Tetragonal BaAuMg2Si from first principles

BaAuMg2Si was derived from BaAuIn2Si (I4mm; itself a constructed crystal) by replacing In by Mg.

Structure relaxed by r2SCAN in our DFT code. Relaxed separately: the hybrid HSE06 (our DFT code).

Computing times, on virtual CPUs of a shared AMD EPYC server
Method | k-points | One run
r2SCAN (our DFT code) | 8×8×8 | 64 s on 1 CPU
MS2 (GPAW) | 8×8×8 | not given
HSE06 (our DFT code) | 7×7×7 | 68 s on 4 CPUs
HSEsol (our DFT code) | 7×7×7 | 64 s on 4 CPUs
One run is the wall time to compute the 5-atom cell from scratch, at fixed geometry with those k-points, plus any analysis of its bands, orbitals and charges, which differs between methods.

The plasma energy is the unscreened one, from the bands' slopes on the Fermi surface, which was sampled on a fine grid of its own, and not on the k-mesh. It is not the plasmon's energy, which is shifted by transitions between bands. Among metals that have been measured, Drude fits to optical data mostly come within 10% of such values for simple and noble metals. They are up to about 40% lower for transition metals and their compounds, and lower still for strongly correlated ones. The mean over directions is a root mean square. Spin-orbit coupling can matter with Au: in tests on metals with 5d elements, it lowered the plasma energy by 5% typically and 17% at most. The resistivity is only the part that phonons cause in a perfect, ordered crystal, by the Boltzmann equation with harmonic phonons and no thermal expansion. In tests, half of 74 compounds measured 1.1 to 2 times r2SCAN's value, or 1.2 to 2.1 times PBEsol's, in part from their defects. A quarter measured more, carbides often several times as much, and a few about a third less than was computed. Spin-orbit coupling is left out, and can matter with Au: in tests with Ta, W, Re, Ir and Pt, leaving it out put the resistivity 4 to 36% low. The mean over directions is the inverse of the mean conductivity, and is near a polycrystal's value. HSE06 tends to make a metal's bands too wide and its moments too large, so a GGA is often nearer to measurement.

Property | Method and value
Formation energy (eV/atom) | r2SCAN gives −0.537, HSE06 gives −0.496
Volume per atom (Å³) | r2SCAN gives 24.48, HSE06 gives 24.58
Resistivity from phonons at 300 K (mean over directions), in μΩ cm | r2SCAN gives 18.7
Drude plasma energy (mean over directions), in eV | r2SCAN gives 4.17

It has no band gap in r2SCAN. It has none in HSE06 or HSEsol either.

At 0 K, r2SCAN finds no imaginary vibration in a supercell of 135 atoms.

The crystal is tetragonal (I4mm). Its primitive cell in fractional coordinates:
a, b, c = 4.581, 4.581, 6.672 Å; α, β, γ = 110.08°, 69.92°, 90°
Si 0.6057 0.3943 0.7887
Mg 0.7404 0.7596 0.5191
Mg 0.2404 0.2596 0.5191
Ba 0.9995 0.0005 0.0009
Au 0.3826 0.6174 0.2348